Relaxed structures: P42/mnm GeO2(110) on P63/mmc AgCoO2(10-10)

2 cells of GeO2(110) on 1 of AgCoO2(10-10), with [001] along [1-210]; the film is strained by −0.8% and −1.6% in the plane and +0.5% along its normal. The learned potential PET-MAD placed the film on the substrate, for up to three pairs of terminations. DFT then relaxed up to 6 Å on each side of the interface, with the rest of the substrate held and the rest of the film rigid, and the same atoms of each slab alone.

The strained slab of P42/mnm GeO2(110) alone (24 Ge and 48 O atoms), relaxed in r2SCAN+rVV10:
72
Lattice="2.8529 0 0 0 12.2422 0 0 0 32" pbc="T T F"
O 0.029 3.002 6.916
O 0.029 9.124 6.916
O 1.456 1.084 8.046
Ge 1.456 3.003 7.989
O 1.456 4.922 8.044
O 1.456 7.205 8.046
Ge 1.456 9.124 7.989
O 1.456 11.043 8.044
Ge 0.029 6.063 8.332
Ge 0.029 12.184 8.332
O 0.029 3.003 9.374
O 0.029 9.124 9.374
O 0.029 6.061 10.123
O 0.029 12.182 10.123
Ge 0.029 3.001 11.24
Ge 0.029 9.122 11.24
O 1.456 1.796 11.311
O 1.456 4.206 11.313
O 1.456 7.917 11.31
O 1.456 10.327 11.313
Ge 1.456 6.062 11.367
Ge 1.456 12.183 11.367
O 0.029 6.063 12.529
O 0.029 12.184 12.529
O 0.029 2.999 13.219
O 0.029 9.12 13.219
O 1.456 1.129 14.439
Ge 1.456 3.001 14.437
O 1.456 4.872 14.434
Ge 0.029 6.061 14.437
O 1.456 7.251 14.439
Ge 1.456 9.122 14.437
O 1.456 10.993 14.434
Ge 0.029 12.182 14.437
O 0.029 3.002 15.656
O 0.029 9.123 15.656
O 0.029 6.059 16.345
O 0.029 12.18 16.345
O 1.456 1.811 17.561
Ge 0.029 3.001 17.564
O 1.456 4.19 17.566
Ge 1.456 6.061 17.564
O 1.456 7.933 17.561
Ge 0.029 9.122 17.564
O 1.456 10.311 17.566
Ge 1.456 12.182 17.564
O 0.029 6.063 18.782
O 0.029 12.184 18.782
O 0.029 2.999 19.471
O 0.029 9.12 19.471
Ge 1.456 2.999 20.631
Ge 1.456 9.12 20.631
O 1.456 1.144 20.692
O 1.456 4.854 20.686
O 1.456 7.265 20.692
O 1.456 10.975 20.686
Ge 0.029 6.059 20.751
Ge 0.029 12.18 20.751
O 0.029 3.001 21.878
O 0.029 9.122 21.878
O 0.03 6.055 22.625
O 0.03 12.176 22.625
Ge 0.029 2.997 23.669
Ge 0.029 9.118 23.669
O 1.456 1.858 23.968
O 1.455 4.133 23.978
Ge 1.454 6.057 24
O 1.456 7.979 23.968
O 1.455 10.254 23.978
Ge 1.454 12.178 24
O 0.027 6.061 25.079
O 0.027 12.182 25.079
